Relaxed structures from a DFT study of Ru on B's site in Al7BN8 (Cm)

They can include metastable forms and reference structures, such as a clean host or a free molecule. Learned potentials proposed many of the starting structures, and made any amorphous part.

A periodic cell (Al105B14N120Ru, atomic moments summing to 0.8 μB), relaxed in r2SCAN:
240
Lattice="9.7746 -9.1373 5.2844 -9.7746 -9.1373 -5.2844 4.8652 -9.1373 -10.5552" pbc="T T T"
N -1.735 -20.1 -13.285
N -1.736 -16.465 -13.271
Al 0.045 -22.882 -13.127
Al -4.851 -16.717 -13.143
Al 0.045 -13.669 -13.127
Ru -2.126 -18.284 -12.362
N 0.836 -21.363 -12.272
N 0.474 -18.278 -12.288
N -4.25 -15.209 -12.273
N 0.835 -15.189 -12.272
Al -2.417 -15.095 -12.257
N 2.975 -21.332 -10.67
N 2.975 -15.22 -10.671
N -1.921 -12.17 -10.671
Al -4.913 -15.227 -10.559
Al 4.867 -15.228 -10.551
N 3.116 -24.366 -10.529
Al 0.11 -21.33 -10.527
Al 4.867 -21.325 -10.55
Al 0.014 -18.274 -10.462
N 3.076 -18.276 -10.546
N -1.77 -15.219 -10.53
Al 0.11 -15.221 -10.527
Al -0.024 -12.175 -10.549
N 3.114 -12.185 -10.53
Al 4.866 -9.138 -10.543
N -1.845 -18.269 -10.327
N 5.484 -25.904 -9.637
Al 2.475 -22.88 -9.637
N 5.486 -22.819 -9.63
N 0.622 -19.799 -9.618
Al 2.491 -19.782 -9.635
N 5.466 -19.818 -9.633
N 0.624 -16.75 -9.617
Al 2.492 -16.77 -9.635
N -4.3 -16.718 -9.628
Al -2.425 -16.667 -9.565
N 5.465 -16.735 -9.633
N -4.283 -13.732 -9.641
Al -2.401 -13.72 -9.633
N 0.595 -13.674 -9.63
Al 2.475 -13.672 -9.638
N 5.486 -13.733 -9.63
N 0.597 -10.682 -9.631
Al 2.474 -10.694 -9.642
N 5.482 -10.649 -9.638
Al 4.931 -22.841 -7.855
Al -4.822 -13.7 -7.864
Al 0.061 -13.715 -7.85
Al 4.931 -13.711 -7.855
Al -4.818 -10.671 -7.861
Al 4.923 -10.698 -7.859
Al 0.066 -10.647 -7.853
N 3.02 -22.965 -7.798
N 7.903 -22.619 -7.785
N 7.904 -19.9 -7.796
Al 0.062 -19.821 -7.841
Al 4.939 -19.782 -7.849
Al 9.822 -19.8 -7.847
N 3.025 -19.672 -7.793
N 3.025 -16.881 -7.793
Al 4.94 -16.771 -7.848
Al 9.822 -16.752 -7.847
Al 0.062 -16.73 -7.841
N 7.905 -16.653 -7.796
N 7.902 -13.936 -7.783
N -1.853 -13.827 -7.793
N 3.02 -13.588 -7.798
N -6.735 -10.784 -7.805
N 3.011 -10.805 -7.8
N -1.852 -10.533 -7.796
N 3.011 -7.474 -7.8
N -1.859 -16.595 -7.747
N 0.649 -21.329 -6.981
Al 2.488 -21.322 -6.975
N 5.687 -21.309 -7.012
B 7.333 -21.294 -7.012
N 10.417 -21.305 -6.98
N 0.803 -18.276 -7.011
B 2.44 -18.275 -6.994
N 5.528 -18.276 -6.983
Al 7.367 -18.276 -6.967
N 10.582 -18.276 -7.001
B 7.334 -15.257 -7.012
N -4.077 -15.229 -7.008
B -2.436 -15.234 -6.974
N 0.649 -15.222 -6.979
Al 2.489 -15.231 -6.974
N 5.687 -15.243 -7.011
N 10.417 -15.246 -6.979
Al 7.357 -12.322 -6.975
B -7.314 -12.213 -7.01
N -4.228 -12.188 -7.007
Al -2.389 -12.183 -6.981
N 0.808 -12.183 -7.01
B 2.435 -12.177 -6.999
N 5.524 -12.205 -6.988
N -4.068 -9.137 -7.019
B -2.431 -9.137 -7.003
N 0.664 -9.139 -6.994
Al 2.507 -9.139 -6.98
N 5.526 -9.14 -7.017
N -6.787 -12.226 -5.468
N 2.968 -18.275 -5.398
N 12.741 -18.275 -5.382
N -1.916 -15.221 -5.377
N 7.854 -15.242 -5.385
N 2.963 -12.18 -5.397
N -1.888 -9.137 -5.413
N 2.963 -6.096 -5.398
N 3.129 -21.322 -5.252
Al 5.007 -21.318 -5.253
Al 4.869 -18.275 -5.269
Al -0.015 -15.226 -5.265
N 3.13 -15.228 -5.25
Al 5.008 -15.232 -5.252
Al 9.75 -15.239 -5.264
Al -4.887 -12.19 -5.295
N -1.749 -12.191 -5.256
Al 0.124 -12.188 -5.254
Al 4.862 -12.186 -5.274
Al -4.748 -9.138 -5.259
Al 0.004 -9.138 -5.282
Al 0.123 -6.09 -5.255
Al 0.121 -18.276 -5.247
N 8.011 -18.275 -5.244
Al 9.885 -18.275 -5.246
N 8.004 -12.191 -5.248
N -6.64 -9.139 -5.231
N 3.102 -9.138 -5.238
Al 4.98 -9.138 -5.234
Al -7.286 -10.709 -4.453
N 0.607 -19.826 -4.353
Al 2.489 -19.83 -4.363
N 5.491 -19.771 -4.353
Al 7.372 -19.762 -4.355
Al -2.396 -16.784 -4.356
N 5.491 -16.779 -4.352
Al 7.371 -16.788 -4.354
N 0.608 -16.726 -4.352
Al 2.49 -16.72 -4.362
Al 12.249 -16.72 -4.357
N -4.288 -13.681 -4.35
Al -2.4 -13.669 -4.356
N 0.609 -13.731 -4.353
Al 2.487 -13.736 -4.37
N 5.492 -13.681 -4.355
N -4.23 -10.691 -4.4
Al -2.366 -10.687 -4.39
Al 2.475 -10.63 -4.357
Al -7.284 -7.571 -4.447
N -4.232 -7.585 -4.398
Al -2.367 -7.589 -4.389
Al 2.475 -7.646 -4.357
N 0.607 -4.546 -4.355
Al 2.486 -4.54 -4.371
N 10.372 -16.732 -4.347
Al 7.373 -13.691 -4.349
N 10.369 -13.739 -4.346
N 5.476 -10.694 -4.344
Al 7.351 -10.741 -4.283
N 0.593 -10.637 -4.349
N 0.592 -7.639 -4.349
Al 0.076 -16.764 -2.572
Al 9.841 -16.767 -2.568
Al 4.956 -16.74 -2.576
Al 0.071 -13.693 -2.579
Al 4.953 -13.713 -2.578
Al 9.835 -13.7 -2.566
Al -4.746 -10.759 -2.635
Al 0.048 -10.667 -2.573
Al 4.938 -10.65 -2.566
Al 0.048 -7.611 -2.573
Al 4.937 -7.626 -2.566
Al -4.746 -7.521 -2.631
Al 0.07 -4.584 -2.58
N -1.842 -16.88 -2.513
N 7.923 -16.879 -2.512
N 3.04 -16.627 -2.519
N 3.034 -13.817 -2.532
N -1.843 -13.585 -2.514
N 7.92 -13.585 -2.508
N -1.882 -10.773 -2.519
N 7.916 -10.816 -2.464
N 3.024 -10.533 -2.516
N 3.023 -7.746 -2.516
N -1.883 -7.505 -2.519
N -1.844 -4.691 -2.516
N 3.033 -4.46 -2.535
N 0.665 -18.276 -1.704
Al 2.507 -18.275 -1.699
Al -2.384 -15.236 -1.699
N 0.82 -15.222 -1.738
B 2.459 -15.203 -1.727
N 5.546 -15.224 -1.721
Al 7.386 -15.23 -1.697
N 10.582 -15.231 -1.726
B 12.209 -15.237 -1.714
B -2.429 -12.219 -1.7
N 0.648 -12.177 -1.715
Al 2.491 -12.178 -1.703
N 5.698 -12.184 -1.724
B 7.337 -12.18 -1.69
Al -2.452 -9.139 -1.709
N 0.806 -9.139 -1.733
B 2.444 -9.139 -1.715
N 5.536 -9.138 -1.709
Al 7.377 -9.137 -1.683
B -2.43 -6.058 -1.7
N 0.647 -6.1 -1.716
Al 2.49 -6.1 -1.704
N 0.818 -3.055 -1.739
Al -2.384 -3.04 -1.7
N 2.988 -15.19 -0.177
N 7.857 -12.191 -0.094
N 2.973 -9.139 -0.121
Al 0.123 -15.221 0.019
Al 4.888 -15.223 -0.009
N 8.025 -15.223 0.028
N 3.129 -12.172 0.023
Al 5.007 -12.18 0.03
Al 9.758 -12.187 0.018
Al 0.104 -9.139 0.016
Al 4.875 -9.139 0.008
N 8.017 -9.138 0.04
N 3.129 -6.106 0.023
Al 5.007 -6.097 0.03
Al 0.121 -3.057 0.018
Al 2.5 -13.661 0.916
N 5.487 -13.732 0.933
Al 7.374 -13.744 0.927
Al 2.487 -10.684 0.916
N 5.496 -10.634 0.931
Al 7.378 -10.629 0.928
Al 2.487 -7.594 0.916
N 5.496 -7.643 0.931
Al 2.5 -4.617 0.915
Al 9.85 -10.65 2.712
N 7.932 -10.533 2.77
B 7.347 -9.138 3.573

A periodic cell (Al105B14N120Ru, charge +2, atomic moments summing to 0.9 μB), relaxed in r2SCAN:
240
Lattice="9.7746 -9.1373 5.2844 -9.7746 -9.1373 -5.2844 4.8652 -9.1373 -10.5552" pbc="T T T"
N -1.753 -19.896 -13.221
Al -4.879 -16.69 -13.157
N -1.755 -16.653 -13.223
Al 0.062 -22.885 -13.136
Al 0.062 -13.663 -13.136
N 0.821 -21.359 -12.27
Ru -2.2 -18.271 -12.259
N 0.519 -18.274 -12.262
N -4.236 -15.223 -12.272
N 0.82 -15.189 -12.27
Al -2.411 -15.102 -12.247
N 2.968 -21.33 -10.667
N 2.968 -15.218 -10.667
N -1.919 -12.177 -10.681
Al -4.915 -15.224 -10.553
Al -0.02 -12.172 -10.551
N 3.117 -24.37 -10.525
Al 0.123 -21.338 -10.518
Al 4.866 -21.323 -10.547
Al 0.096 -18.274 -10.452
N 3.081 -18.274 -10.527
N -1.763 -15.233 -10.533
Al 0.124 -15.21 -10.518
Al 4.866 -15.225 -10.546
N 3.117 -12.178 -10.525
N -1.855 -18.276 -10.397
N 5.483 -25.911 -9.63
Al 2.477 -22.884 -9.633
N 5.487 -22.82 -9.628
N 0.62 -19.802 -9.605
Al 2.507 -19.785 -9.619
N 5.467 -19.82 -9.629
Al 2.506 -16.763 -9.618
N -4.286 -16.725 -9.623
N 0.62 -16.747 -9.605
N 5.467 -16.728 -9.628
N -4.276 -13.738 -9.64
Al -2.397 -13.715 -9.633
N 0.595 -13.668 -9.624
Al 2.477 -13.664 -9.633
N 5.487 -13.728 -9.628
N 0.592 -10.681 -9.63
Al 2.464 -10.689 -9.646
N 5.484 -10.637 -9.63
Al -2.426 -16.628 -9.526
Al 4.938 -22.839 -7.854
Al -4.822 -13.699 -7.862
Al 4.938 -13.709 -7.853
Al -4.816 -10.675 -7.867
Al 4.897 -10.721 -7.873
Al 0.057 -10.646 -7.853
N 3.027 -22.972 -7.791
N 7.92 -22.67 -7.804
N 7.906 -19.914 -7.795
Al 0.077 -19.818 -7.82
Al 4.945 -19.782 -7.844
Al 9.826 -19.8 -7.848
N 3.03 -19.675 -7.782
N 3.03 -16.874 -7.782
Al 4.945 -16.766 -7.844
Al 0.077 -16.732 -7.82
Al 9.826 -16.749 -7.848
N 7.906 -16.635 -7.795
N 7.92 -13.879 -7.804
N -1.853 -13.834 -7.793
Al 0.064 -13.712 -7.843
N 3.027 -13.576 -7.791
N -6.735 -10.791 -7.804
N 3.012 -10.787 -7.797
N -1.857 -10.534 -7.8
N 3.011 -7.486 -7.797
N -1.843 -16.613 -7.746
N 0.655 -21.332 -6.975
Al 2.494 -21.325 -6.967
N 5.698 -21.316 -7.008
B 7.327 -21.289 -6.994
N 10.42 -21.305 -6.98
N 0.815 -18.275 -7.002
B 2.448 -18.275 -6.981
N 5.532 -18.274 -6.985
Al 7.37 -18.275 -6.973
N 10.58 -18.274 -7.003
B 7.327 -15.26 -6.994
N -4.069 -15.228 -7.009
B -2.438 -15.217 -6.964
N 0.655 -15.218 -6.976
Al 2.494 -15.224 -6.967
N 5.698 -15.232 -7.008
N 10.42 -15.243 -6.98
Al 7.363 -12.308 -6.964
B -7.319 -12.2 -7.022
N -4.228 -12.188 -7.007
Al -2.39 -12.182 -6.985
N 0.811 -12.178 -7.007
B 2.432 -12.185 -6.99
N 5.538 -12.188 -6.987
N -4.07 -9.136 -7.027
B -2.438 -9.136 -7.009
N 0.646 -9.137 -6.989
Al 2.478 -9.137 -6.978
N 5.582 -9.137 -6.998
N 2.972 -18.274 -5.391
N 12.735 -18.274 -5.383
N -1.913 -15.225 -5.382
N 7.856 -15.234 -5.396
N -6.782 -12.214 -5.435
N 2.966 -12.174 -5.395
N -1.906 -9.137 -5.41
N 2.966 -6.099 -5.395
Al 4.872 -18.274 -5.271
N 8.009 -18.274 -5.251
Al 14.626 -18.274 -5.27
Al -0.011 -15.226 -5.262
Al 9.754 -15.239 -5.267
Al -4.88 -12.198 -5.296
N -1.752 -12.193 -5.259
Al 0.12 -12.188 -5.252
Al 4.859 -12.187 -5.269
N -6.634 -9.137 -5.259
Al -4.745 -9.137 -5.276
Al -0.012 -9.137 -5.277
Al 0.12 -6.086 -5.252
N 3.134 -21.326 -5.246
Al 5.008 -21.319 -5.249
Al 0.124 -18.274 -5.239
Al 9.882 -18.274 -5.249
N 3.134 -15.222 -5.246
Al 5.008 -15.229 -5.249
N 8.011 -12.18 -5.249
N 3.097 -9.136 -5.242
Al 4.944 -9.136 -5.187
Al -7.296 -10.678 -4.485
Al -7.297 -7.596 -4.488
Al 2.491 -19.833 -4.364
N 5.492 -19.772 -4.356
Al 7.371 -19.76 -4.359
Al -2.395 -16.784 -4.352
N 5.492 -16.776 -4.356
Al 7.371 -16.789 -4.359
Al 2.491 -16.716 -4.364
Al 12.238 -16.722 -4.362
N -4.276 -13.682 -4.355
Al -2.392 -13.674 -4.358
Al 2.485 -13.735 -4.364
N 5.498 -13.673 -4.356
N -4.247 -10.689 -4.392
Al -2.367 -10.692 -4.393
Al 2.462 -10.633 -4.353
N -4.247 -7.585 -4.392
Al -2.367 -7.582 -4.393
Al 2.461 -7.64 -4.353
Al 2.485 -4.538 -4.364
N 0.611 -19.825 -4.349
N 0.611 -16.724 -4.35
N 10.367 -16.73 -4.345
N 0.608 -13.728 -4.35
Al 7.377 -13.697 -4.349
N 10.369 -13.743 -4.339
N 5.487 -10.686 -4.339
N 0.584 -10.635 -4.347
N 0.584 -7.638 -4.347
N 0.608 -4.545 -4.349
Al 7.347 -10.784 -4.242
Al 0.074 -16.763 -2.574
Al 9.832 -16.764 -2.569
Al 4.958 -16.735 -2.582
Al 0.072 -13.693 -2.575
Al 4.953 -13.711 -2.577
Al 9.838 -13.699 -2.559
Al -4.683 -10.731 -2.618
Al 0.052 -10.668 -2.569
Al 0.052 -7.605 -2.569
Al -4.68 -7.544 -2.618
Al 0.072 -4.58 -2.575
N -1.842 -16.879 -2.512
N 7.917 -16.876 -2.516
N 3.039 -16.619 -2.519
N 3.035 -13.82 -2.526
N -1.844 -13.582 -2.512
N 7.921 -13.576 -2.509
N -1.889 -10.78 -2.516
N 7.931 -10.798 -2.462
Al 4.934 -10.65 -2.55
N 3.024 -10.53 -2.518
N 3.025 -7.743 -2.518
Al 4.934 -7.623 -2.55
N -1.889 -7.493 -2.516
N -1.844 -4.692 -2.511
N 3.035 -4.454 -2.526
N 0.666 -18.274 -1.704
Al 2.506 -18.274 -1.723
Al -2.381 -15.236 -1.698
N 0.824 -15.225 -1.733
B 2.455 -15.211 -1.738
N 5.546 -15.222 -1.722
Al 7.384 -15.228 -1.7
N 10.585 -15.232 -1.722
B 12.206 -15.226 -1.705
B -2.42 -12.214 -1.701
N 0.647 -12.178 -1.711
Al 2.489 -12.178 -1.702
N 5.705 -12.182 -1.725
B 7.336 -12.194 -1.68
Al -2.407 -9.137 -1.696
N 0.801 -9.136 -1.729
B 2.438 -9.137 -1.711
N 5.54 -9.136 -1.706
Al 7.381 -9.137 -1.665
B -2.42 -6.059 -1.7
N 0.647 -6.096 -1.711
Al 2.489 -6.096 -1.702
Al -2.381 -3.037 -1.697
N 0.825 -3.048 -1.733
N 2.993 -15.197 -0.151
N 7.862 -12.186 -0.098
N 2.973 -9.137 -0.12
Al 0.12 -15.218 0.017
Al 4.894 -15.213 -0.012
N 8.022 -15.218 0.025
N 3.133 -12.17 0.02
Al 5.011 -12.177 0.032
Al 9.763 -12.185 0.023
Al 0.116 -9.137 0.028
Al 4.875 -9.137 0.014
N 8.022 -9.137 0.048
N 3.133 -6.104 0.021
Al 5.011 -6.096 0.032
Al 0.121 -3.055 0.017
Al 2.501 -13.655 0.905
N 5.498 -13.73 0.929
Al 7.382 -13.737 0.927
Al 2.488 -10.684 0.916
N 5.498 -10.632 0.93
Al 7.38 -10.627 0.933
Al 2.488 -7.589 0.916
N 5.498 -7.641 0.93
Al 2.501 -4.619 0.905
Al 9.848 -10.648 2.711
N 7.933 -10.532 2.773
B 7.344 -9.137 3.569

A periodic cell (Al42B5N48Ru, charge -3, atomic moments summing to 1.8 μB), relaxed in r2SCAN:
96
Lattice="9.7657 0 0.0055 4.8829 -9.1373 0.0027 -0.0177 0 -10.5579" pbc="T T T"
Al 4.995 -6.082 -10.532
Al 9.74 -6.123 -10.53
N 12.891 -6.1 -10.518
Al 4.858 -3.054 -10.535
N 8.008 -3.079 -10.519
Al 9.879 -3.088 -10.526
Al 0.01 -0.019 -10.541
Al 5.001 -0.019 -10.54
N 5.485 -7.631 -9.657
Al 7.373 -7.612 -9.702
N 10.417 -7.623 -9.67
Al 2.492 -1.558 -9.701
N 5.533 -1.553 -9.672
N 10.37 -1.54 -9.651
Al 12.263 -7.603 -9.643
Al 2.485 -4.618 -9.606
Al 7.37 -4.564 -9.597
N 10.362 -4.624 -9.608
N 5.482 -4.55 -9.611
Al 7.38 -1.576 -9.645
N 8.08 -7.341 -8.082
N 3.192 -1.83 -8.076
Al 4.898 -7.587 -7.876
Al 9.864 -7.624 -7.867
Al 4.98 -1.553 -7.871
Al 9.78 -1.587 -7.872
N 12.752 -7.459 -7.811
N 3.021 -4.768 -7.766
Al 4.93 -4.575 -7.83
Al 9.806 -4.6 -7.825
N 7.9 -4.407 -7.758
N 7.869 -1.716 -7.815
N 0.322 -0.017 -7.098
N 5.529 -6.094 -6.988
Al 7.382 -6.114 -6.97
N 10.604 -6.103 -6.988
B 12.215 -6.109 -7.014
Al 2.502 -3.075 -6.982
N 5.718 -3.071 -6.988
B 7.332 -3.069 -7.013
N 10.416 -3.079 -6.987
N 5.593 -0.021 -6.985
Al 7.496 -0.02 -6.959
Ru 2.61 -0.005 -6.555
N 12.773 -6.114 -5.375
N 7.89 -3.054 -5.378
Al 4.887 -6.112 -5.269
Al 9.769 -3.059 -5.269
Al 0.2 -0.015 -5.288
N 8.032 -6.072 -5.222
Al 9.906 -6.115 -5.246
N 3.144 -3.092 -5.231
Al 5.021 -3.054 -5.247
Al 4.964 -0.015 -5.195
N 8.023 -0.016 -5.185
N 3.247 -0.018 -4.553
Al 2.508 -4.584 -4.365
Al 7.389 -4.585 -4.364
Al 12.312 -7.654 -4.334
N 5.465 -7.581 -4.308
N 10.461 -7.605 -4.32
Al 7.356 -7.547 -4.293
N 5.512 -4.608 -4.349
N 10.397 -4.559 -4.347
Al 2.481 -1.625 -4.279
N 5.582 -1.564 -4.325
N 10.358 -1.59 -4.307
Al 7.431 -1.516 -4.337
Al 9.824 -7.607 -2.583
Al 4.955 -4.578 -2.579
Al 9.84 -4.594 -2.576
Al 4.944 -1.568 -2.588
N 12.813 -7.766 -2.466
Al 4.956 -7.634 -2.546
N 7.93 -4.663 -2.529
N 3.046 -4.508 -2.529
Al 9.844 -1.535 -2.543
N 7.936 -1.408 -2.469
N 7.91 -7.403 -2.442
N 3.029 -1.773 -2.436
Al 2.529 -0.018 -1.755
N 5.699 -6.086 -1.721
B 7.361 -6.084 -1.692
N 10.426 -6.1 -1.696
Al 12.265 -6.116 -1.68
B 2.478 -3.091 -1.689
N 5.545 -3.072 -1.699
Al 7.384 -3.058 -1.683
N 10.582 -3.085 -1.716
N 0.682 -0.014 -1.71
N 5.698 -0.019 -1.745
B 7.352 -0.019 -1.707
N 7.862 -6.054 -0.164
N 2.981 -3.12 -0.158
N 7.899 -0.021 -0.109
N 3.137 -0.017 -0.001

A periodic cell (Al105B14N120Ru, charge -2, atomic moments summing to 2.6 μB), relaxed in r2SCAN:
240
Lattice="9.7746 -9.1373 5.2844 -9.7746 -9.1373 -5.2844 4.8652 -9.1373 -10.5552" pbc="T T T"
N -1.678 -20.178 -13.352
N -1.678 -16.372 -13.351
Al -4.895 -16.693 -13.159
Al 0.036 -22.847 -13.12
Al 0.036 -13.702 -13.119
N 0.858 -21.344 -12.272
Ru -2.454 -18.275 -12.343
N 0.583 -18.275 -12.272
N -4.25 -15.206 -12.273
N 0.858 -15.206 -12.272
Al -2.404 -15.133 -12.265
N 2.995 -21.324 -10.668
N 2.995 -15.225 -10.667
N -1.919 -12.17 -10.664
Al -4.911 -15.232 -10.56
Al -0.024 -12.184 -10.554
N 3.119 -24.354 -10.54
Al 0.115 -21.315 -10.533
Al 4.881 -21.325 -10.544
Al -0.011 -18.274 -10.488
N 3.119 -18.275 -10.533
N -1.766 -15.221 -10.522
Al 0.115 -15.235 -10.533
Al 4.881 -15.224 -10.544
N 3.119 -12.195 -10.54
Al 4.868 -9.137 -10.537
N -1.797 -18.275 -10.161
N 5.476 -25.898 -9.647
Al 2.482 -22.866 -9.642
N 5.497 -22.82 -9.627
N 0.645 -19.8 -9.619
Al 2.501 -19.774 -9.638
N 5.484 -19.819 -9.626
Al 2.501 -16.775 -9.637
N -4.308 -16.717 -9.62
Al -2.418 -16.689 -9.563
N 0.645 -16.75 -9.618
N 5.484 -16.73 -9.626
N -4.282 -13.729 -9.638
Al -2.4 -13.728 -9.635
N 0.601 -13.679 -9.634
Al 2.482 -13.683 -9.642
N 5.497 -13.729 -9.628
N 0.59 -10.685 -9.644
Al 2.465 -10.71 -9.649
N 5.476 -10.652 -9.648
Al 4.938 -22.837 -7.852
Al 0.053 -19.818 -7.858
Al 0.053 -16.731 -7.858
Al -4.814 -13.693 -7.859
Al 0.057 -13.721 -7.855
Al 4.938 -13.712 -7.853
Al -4.813 -10.667 -7.86
Al 4.88 -10.72 -7.876
N 3.022 -22.94 -7.804
N 7.896 -22.606 -7.762
N 7.913 -19.894 -7.793
Al 4.943 -19.78 -7.846
Al 9.826 -19.805 -7.845
N 3.032 -19.665 -7.79
N 3.032 -16.884 -7.79
Al 4.944 -16.77 -7.846
N 7.914 -16.655 -7.792
Al 9.826 -16.744 -7.844
N 7.896 -13.944 -7.762
N -1.854 -13.821 -7.791
N 3.022 -13.609 -7.804
N 2.965 -10.872 -7.819
N -6.731 -10.779 -7.82
Al 0.099 -10.641 -7.849
N -1.832 -10.53 -7.796
N 2.965 -7.402 -7.819
N -1.868 -16.563 -7.721
N 0.647 -21.32 -6.98
Al 2.487 -21.312 -6.978
N 5.687 -21.302 -7.008
B 7.337 -21.305 -7.009
N 10.417 -21.318 -6.987
N 0.801 -18.275 -7.014
B 2.444 -18.274 -7.002
N 5.534 -18.275 -6.981
Al 7.372 -18.275 -6.968
N 10.583 -18.275 -7.003
N -4.078 -15.222 -6.997
B -2.431 -15.238 -6.97
N 0.647 -15.229 -6.979
Al 2.487 -15.238 -6.977
N 5.687 -15.248 -7.009
B 7.337 -15.244 -7.009
N 10.417 -15.231 -6.987
Al 7.371 -12.28 -6.98
B -7.306 -12.205 -7.006
N -4.223 -12.18 -7.001
Al -2.38 -12.176 -6.978
N 0.795 -12.198 -7.008
B 2.423 -12.181 -7.02
N 5.524 -12.207 -6.989
N -4.051 -9.136 -7.023
B -2.408 -9.136 -7.002
N 0.728 -9.137 -6.999
Al 2.634 -9.137 -6.975
N 5.084 -9.138 -7.029
N -6.791 -12.208 -5.493
N 2.97 -18.274 -5.399
N 12.735 -18.274 -5.378
N -1.917 -15.214 -5.36
N 7.855 -15.242 -5.379
N 2.961 -12.183 -5.396
N -1.849 -9.137 -5.423
N 2.961 -6.09 -5.396
N 3.131 -21.315 -5.254
Al 5.01 -21.317 -5.251
Al 0.118 -18.274 -5.254
Al 4.873 -18.274 -5.267
Al -0.017 -15.226 -5.266
N 3.131 -15.233 -5.253
Al 5.01 -15.231 -5.252
Al 9.75 -15.227 -5.269
Al -4.889 -12.161 -5.278
N -1.742 -12.192 -5.254
Al 0.126 -12.194 -5.252
Al 4.863 -12.18 -5.276
N -6.622 -9.138 -5.265
Al -4.735 -9.137 -5.258
Al 0.049 -9.137 -5.29
Al 0.125 -6.081 -5.253
N 8.009 -18.274 -5.246
Al 9.883 -18.274 -5.248
N 8.008 -12.191 -5.238
N 3.048 -9.137 -5.17
Al 4.932 -9.137 -5.221
N 0.606 -19.821 -4.355
Al 2.489 -19.827 -4.365
N 5.499 -19.77 -4.352
Al -2.394 -16.78 -4.355
N 5.498 -16.779 -4.352
N 0.606 -16.728 -4.355
Al 2.489 -16.722 -4.365
N 10.365 -16.726 -4.36
Al 12.24 -16.701 -4.365
Al -2.405 -13.658 -4.351
N 0.616 -13.736 -4.352
Al 2.495 -13.735 -4.373
N 5.491 -13.682 -4.354
Al 7.374 -13.685 -4.351
Al -7.272 -10.678 -4.42
N -4.193 -10.675 -4.399
Al -2.34 -10.678 -4.384
Al -7.273 -7.597 -4.42
N -4.194 -7.599 -4.399
Al -2.341 -7.596 -4.384
N 0.616 -4.538 -4.352
Al 2.495 -4.538 -4.373
Al 7.382 -19.762 -4.35
Al 7.382 -16.786 -4.349
N -4.292 -13.668 -4.346
N 10.376 -13.733 -4.349
N 5.466 -10.695 -4.336
Al 7.356 -10.723 -4.279
N 0.591 -10.649 -4.34
Al 2.467 -10.641 -4.337
N 0.592 -7.625 -4.341
Al 2.467 -7.632 -4.337
Al 0.076 -16.763 -2.573
Al 9.873 -16.771 -2.564
Al 4.961 -16.743 -2.575
Al 0.077 -13.692 -2.579
Al 4.96 -13.717 -2.574
Al 9.831 -13.69 -2.571
Al -4.76 -10.711 -2.625
Al 0.065 -10.67 -2.564
Al 4.945 -10.653 -2.561
Al -4.76 -7.564 -2.624
Al 0.065 -7.604 -2.564
Al 4.945 -7.62 -2.56
Al 0.076 -4.582 -2.579
N -1.844 -16.878 -2.513
N 7.943 -16.88 -2.511
N 3.043 -16.633 -2.535
N 3.042 -13.813 -2.539
N -1.834 -13.582 -2.519
N 7.92 -13.59 -2.507
N -1.844 -10.775 -2.515
N 3.031 -10.537 -2.494
N 3.031 -7.737 -2.494
N -1.844 -7.499 -2.515
N -1.834 -4.693 -2.519
N 3.043 -4.461 -2.539
N 7.907 -10.848 -2.437
N 0.662 -18.275 -1.708
Al 2.507 -18.275 -1.705
Al -2.383 -15.224 -1.706
N 0.82 -15.223 -1.747
B 2.468 -15.206 -1.721
N 5.551 -15.231 -1.716
Al 7.393 -15.234 -1.694
N 10.569 -15.213 -1.723
B 12.197 -15.231 -1.736
B -2.419 -12.199 -1.7
N 0.663 -12.183 -1.708
Al 2.503 -12.186 -1.693
N 5.696 -12.189 -1.713
B 7.343 -12.174 -1.685
Al -2.417 -9.137 -1.698
N 0.826 -9.137 -1.727
B 2.454 -9.137 -1.704
N 5.542 -9.137 -1.705
Al 7.385 -9.137 -1.7
B -2.419 -6.075 -1.7
N 0.663 -6.091 -1.708
Al 2.504 -6.088 -1.693
Al -2.383 -3.051 -1.706
N 0.821 -3.052 -1.747
N 2.984 -15.204 -0.208
N 7.857 -12.197 -0.076
N 2.986 -9.137 -0.107
Al 0.132 -15.219 0.014
Al 4.885 -15.25 0.006
N 8.031 -15.219 0.031
N 3.133 -12.184 0.036
Al 5.009 -12.191 0.038
Al 9.758 -12.186 0.018
Al 0.13 -9.137 0.025
Al 4.885 -9.137 0.012
N 8.014 -9.137 0.038
N 3.133 -6.091 0.037
Al 5.009 -6.083 0.038
Al 0.132 -3.056 0.013
Al 7.37 -13.753 0.934
Al 2.514 -13.69 0.928
N 5.482 -13.743 0.939
Al 2.501 -10.689 0.924
N 5.499 -10.636 0.932
Al 7.381 -10.631 0.929
Al 2.5 -7.586 0.924
N 5.499 -7.637 0.932
Al 2.514 -4.584 0.928
Al 9.85 -10.649 2.712
N 7.93 -10.533 2.772
B 7.347 -9.137 3.578
